Relaxed structures from a DFT study of HCO adsorbed on Si-terminated tetragonal MoSi2(112)

They can include metastable forms and reference structures, such as a clean host or a free molecule. Learned potentials proposed many of the starting structures, and made any amorphous part.

A slab (CHMo24OSi60), relaxed in rev-vdW-DF2 with the first 48 atoms held:
87
Lattice="12.8556 0 0 -3.222 9.6417 0 0 0 22.5" pbc="T T F"
Si 3.178 3.18 6
Si 9.606 3.18 6
Si -0.039 6.394 6
Si 6.389 6.394 6
Si 3.172 9.608 6
Si 9.6 9.608 6
Si 5.609 2.397 6.673
Si 12.036 2.397 6.673
Si 2.392 5.611 6.673
Si 8.82 5.611 6.673
Si -0.825 8.825 6.673
Si 5.603 8.825 6.673
Mo 1.581 1.583 7.321
Mo 8.009 1.583 7.321
Mo 4.793 4.797 7.321
Mo 11.22 4.797 7.321
Mo 1.576 8.011 7.321
Mo 8.004 8.011 7.321
Si 3.982 0.769 7.968
Si 10.41 0.769 7.968
Si 0.765 3.983 7.968
Si 7.193 3.983 7.968
Si 3.977 7.197 7.968
Si 10.404 7.197 7.968
Si 3.196 3.199 8.641
Si 9.624 3.199 8.641
Si -0.02 6.413 8.641
Si 6.407 6.413 8.641
Si 3.191 9.627 8.641
Si 9.619 9.627 8.641
Mo 5.597 2.385 9.289
Mo 12.024 2.385 9.289
Mo 2.38 5.599 9.289
Mo 8.808 5.599 9.289
Mo -0.836 8.813 9.289
Mo 5.591 8.813 9.289
Si 1.57 1.571 9.937
Si 7.997 1.571 9.937
Si 4.781 4.785 9.937
Si 11.209 4.785 9.937
Si 1.564 7.999 9.937
Si 7.992 7.999 9.937
Si 4 0.787 10.609
Si 10.428 0.787 10.609
Si 0.784 4.001 10.609
Si 7.212 4.001 10.609
Si 3.995 7.215 10.609
Si 10.423 7.215 10.609
Mo 3.186 3.191 11.268
Mo 9.611 3.193 11.251
Mo -0.028 6.409 11.286
Mo 6.4 6.408 11.271
Mo 3.185 9.613 11.254
Mo 9.62 9.608 11.301
Si 5.613 2.401 11.84
Si 8.825 5.606 11.834
Si 12.049 2.397 11.857
Si 2.391 5.605 11.855
Si -0.849 8.843 11.912
Si 5.608 8.82 11.857
Si 1.622 8.003 12.629
Si 7.989 1.579 12.714
Si 4.795 4.795 12.718
Si 11.2 4.805 12.691
Si 7.995 8.027 12.725
Si 1.592 1.577 12.767
Mo 4.046 0.804 13.156
Mo 10.421 0.819 13.153
Mo 0.801 4.026 13.166
Mo 7.227 4.012 13.171
Mo -2.406 7.22 13.204
Mo 4.015 7.241 13.18
Si 9.57 3.214 13.84
Si 12.722 0.146 13.892
Si 3.195 3.164 13.864
Si -0.027 6.333 13.885
Si 6.368 6.444 13.87
Si 3.154 9.617 13.855
Si 5.641 2.452 14.318
Si 2.544 5.555 14.34
Si 8.726 5.76 14.287
Si 11.887 2.664 14.354
Si -0.338 8.62 14.412
Si 5.516 9.041 14.355
C -2.594 8.537 15.097
O -1.365 8.851 15.735
H 9.527 8.212 15.849

A slab (CHMo24OSi60), relaxed in rev-vdW-DF2 with the first 48 atoms held:
87
Lattice="12.8556 0 0 -3.222 9.6417 0 0 0 22.5" pbc="T T F"
Si 3.178 3.18 6
Si 9.606 3.18 6
Si -0.039 6.394 6
Si 6.389 6.394 6
Si 3.172 9.608 6
Si 9.6 9.608 6
Si 5.609 2.397 6.673
Si 12.036 2.397 6.673
Si 2.392 5.611 6.673
Si 8.82 5.611 6.673
Si -0.825 8.825 6.673
Si 5.603 8.825 6.673
Mo 1.581 1.583 7.321
Mo 8.009 1.583 7.321
Mo 4.793 4.797 7.321
Mo 11.22 4.797 7.321
Mo 1.576 8.011 7.321
Mo 8.004 8.011 7.321
Si 3.982 0.769 7.968
Si 10.41 0.769 7.968
Si 0.765 3.983 7.968
Si 7.193 3.983 7.968
Si 3.977 7.197 7.968
Si 10.404 7.197 7.968
Si 3.196 3.199 8.641
Si 9.624 3.199 8.641
Si -0.02 6.413 8.641
Si 6.407 6.413 8.641
Si 3.191 9.627 8.641
Si 9.619 9.627 8.641
Mo 5.597 2.385 9.289
Mo 12.024 2.385 9.289
Mo 2.38 5.599 9.289
Mo 8.808 5.599 9.289
Mo -0.836 8.813 9.289
Mo 5.591 8.813 9.289
Si 1.57 1.571 9.937
Si 7.997 1.571 9.937
Si 4.781 4.785 9.937
Si 11.209 4.785 9.937
Si 1.564 7.999 9.937
Si 7.992 7.999 9.937
Si 4 0.787 10.609
Si 10.428 0.787 10.609
Si 0.784 4.001 10.609
Si 7.212 4.001 10.609
Si 3.995 7.215 10.609
Si 10.423 7.215 10.609
Mo 3.189 3.191 11.253
Mo 9.619 3.194 11.264
Mo -0.03 6.403 11.273
Mo 6.397 6.4 11.254
Mo 3.18 9.612 11.252
Mo 9.619 9.626 11.322
Si 5.63 2.408 11.839
Si 2.413 5.608 11.841
Si 8.824 5.606 11.848
Si 5.579 8.846 11.848
Si 12.017 2.41 11.875
Si -0.813 8.811 11.864
Si 1.644 1.611 12.581
Si 7.955 7.943 12.585
Si 11.241 4.775 12.734
Si 7.992 1.574 12.776
Si 4.784 4.796 12.771
Si 1.569 8.01 12.762
Mo 4.037 0.804 13.141
Mo 10.442 0.809 13.171
Mo 0.812 4.009 13.167
Mo 7.234 4.024 13.168
Mo 4.011 7.234 13.165
Mo -2.403 7.253 13.191
Si 9.649 3.121 13.872
Si 3.173 3.193 13.862
Si -0.06 6.41 13.891
Si 6.422 6.358 13.872
Si 3.198 9.614 13.854
Si 9.267 9.28 14.012
Si 5.604 2.483 14.303
Si 9.113 5.46 14.311
Si 2.325 5.77 14.295
Si 5.805 8.721 14.313
Si -0.406 2.196 14.387
Si -0.841 9.107 14.432
C 0.309 0.667 15.451
O 1.664 0.397 15.698
H 12.532 0.56 16.351

A slab (CHMo24OSi60), relaxed in rev-vdW-DF2 with the first 48 atoms held:
87
Lattice="12.8556 0 0 -3.222 9.6417 0 0 0 22.5" pbc="T T F"
Si 3.178 3.18 6
Si 9.606 3.18 6
Si -0.039 6.394 6
Si 6.389 6.394 6
Si 3.172 9.608 6
Si 9.6 9.608 6
Si 5.609 2.397 6.673
Si 12.036 2.397 6.673
Si 2.392 5.611 6.673
Si 8.82 5.611 6.673
Si -0.825 8.825 6.673
Si 5.603 8.825 6.673
Mo 1.581 1.583 7.321
Mo 8.009 1.583 7.321
Mo 4.793 4.797 7.321
Mo 11.22 4.797 7.321
Mo 1.576 8.011 7.321
Mo 8.004 8.011 7.321
Si 3.982 0.769 7.968
Si 10.41 0.769 7.968
Si 0.765 3.983 7.968
Si 7.193 3.983 7.968
Si 3.977 7.197 7.968
Si 10.404 7.197 7.968
Si 3.196 3.199 8.641
Si 9.624 3.199 8.641
Si -0.02 6.413 8.641
Si 6.407 6.413 8.641
Si 3.191 9.627 8.641
Si 9.619 9.627 8.641
Mo 5.597 2.385 9.289
Mo 12.024 2.385 9.289
Mo 2.38 5.599 9.289
Mo 8.808 5.599 9.289
Mo -0.836 8.813 9.289
Mo 5.591 8.813 9.289
Si 1.57 1.571 9.937
Si 7.997 1.571 9.937
Si 4.781 4.785 9.937
Si 11.209 4.785 9.937
Si 1.564 7.999 9.937
Si 7.992 7.999 9.937
Si 4 0.787 10.609
Si 10.428 0.787 10.609
Si 0.784 4.001 10.609
Si 7.212 4.001 10.609
Si 3.995 7.215 10.609
Si 10.423 7.215 10.609
Mo 3.191 3.183 11.26
Mo 9.614 3.189 11.261
Mo -0.028 6.404 11.27
Mo 6.399 6.404 11.254
Mo 3.185 9.613 11.271
Mo 9.615 9.618 11.27
Si 5.615 2.403 11.846
Si 11.987 2.421 11.843
Si 8.821 5.622 11.849
Si 2.396 5.612 11.855
Si -0.853 8.826 11.863
Si 5.604 8.836 11.886
Si 1.679 1.563 12.619
Si 8.014 8.003 12.635
Si 8.029 1.552 12.74
Si 4.805 4.778 12.741
Si 11.248 4.773 12.729
Si 1.588 7.993 12.725
Mo 4.032 0.803 13.18
Mo 10.44 0.806 13.179
Mo 0.825 4.018 13.159
Mo 7.245 4.015 13.164
Mo -2.413 7.236 13.184
Mo 4.015 7.228 13.171
Si 6.463 6.31 13.832
Si 3.235 3.147 13.862
Si 9.669 3.094 13.871
Si 0.001 6.333 13.874
Si 3.229 9.557 13.873
Si -0.256 1.965 14.145
Si 5.871 2.269 14.312
Si 9.167 5.404 14.311
Si 2.601 5.519 14.323
Si -0.588 8.698 14.311
Si 9.32 9.234 14.348
Si 5.919 8.539 14.4
C 7.103 9.604 15.379
O 8.344 9.033 15.752
H 9.94 0.652 16.14

A slab (CHMo24OSi60), relaxed in rev-vdW-DF2 with the first 48 atoms held:
87
Lattice="12.8556 0 0 -3.222 9.6417 0 0 0 22.5" pbc="T T F"
Si 3.178 3.18 6
Si 9.606 3.18 6
Si -0.039 6.394 6
Si 6.389 6.394 6
Si 3.172 9.608 6
Si 9.6 9.608 6
Si 5.609 2.397 6.673
Si 12.036 2.397 6.673
Si 2.392 5.611 6.673
Si 8.82 5.611 6.673
Si -0.825 8.825 6.673
Si 5.603 8.825 6.673
Mo 1.581 1.583 7.321
Mo 8.009 1.583 7.321
Mo 4.793 4.797 7.321
Mo 11.22 4.797 7.321
Mo 1.576 8.011 7.321
Mo 8.004 8.011 7.321
Si 3.982 0.769 7.968
Si 10.41 0.769 7.968
Si 0.765 3.983 7.968
Si 7.193 3.983 7.968
Si 3.977 7.197 7.968
Si 10.404 7.197 7.968
Si 3.196 3.199 8.641
Si 9.624 3.199 8.641
Si -0.02 6.413 8.641
Si 6.407 6.413 8.641
Si 3.191 9.627 8.641
Si 9.619 9.627 8.641
Mo 5.597 2.385 9.289
Mo 12.024 2.385 9.289
Mo 2.38 5.599 9.289
Mo 8.808 5.599 9.289
Mo -0.836 8.813 9.289
Mo 5.591 8.813 9.289
Si 1.57 1.571 9.937
Si 7.997 1.571 9.937
Si 4.781 4.785 9.937
Si 11.209 4.785 9.937
Si 1.564 7.999 9.937
Si 7.992 7.999 9.937
Si 4 0.787 10.609
Si 10.428 0.787 10.609
Si 0.784 4.001 10.609
Si 7.212 4.001 10.609
Si 3.995 7.215 10.609
Si 10.423 7.215 10.609
Mo 3.18 3.187 11.265
Mo 9.631 3.208 11.34
Mo -0.026 6.405 11.265
Mo 6.396 6.406 11.275
Mo 3.175 9.619 11.263
Mo 9.612 9.616 11.258
Si 5.61 2.391 11.847
Si -0.822 8.832 11.844
Si 12.027 2.401 11.858
Si 2.392 5.604 11.857
Si 8.815 5.597 11.937
Si 5.592 8.819 11.856
Si -1.605 4.844 12.618
Si 8 8.039 12.578
Si 1.585 1.559 12.703
Si 7.942 1.55 12.716
Si 4.775 4.795 12.705
Si 1.571 8.008 12.714
Mo 4.015 0.806 13.186
Mo 10.472 0.768 13.162
Mo 0.791 4.018 13.168
Mo 7.226 4.01 13.217
Mo 4.013 7.227 13.172
Mo 10.43 7.245 13.155
Si 9.554 2.931 13.9
Si 3.117 3.22 13.864
Si -0.075 6.375 13.866
Si 6.32 6.401 13.868
Si 9.623 9.538 13.862
Si 3.141 9.635 13.882
Si -0.511 2.203 14.318
Si 5.445 2.651 14.315
Si -0.724 8.802 14.319
Si 5.504 9.017 14.345
Si 2.335 5.775 14.353
Si 8.601 6.104 14.479
C 8.487 4.427 15.238
O 9.739 3.724 15.363
H 7.805 4.191 16.062
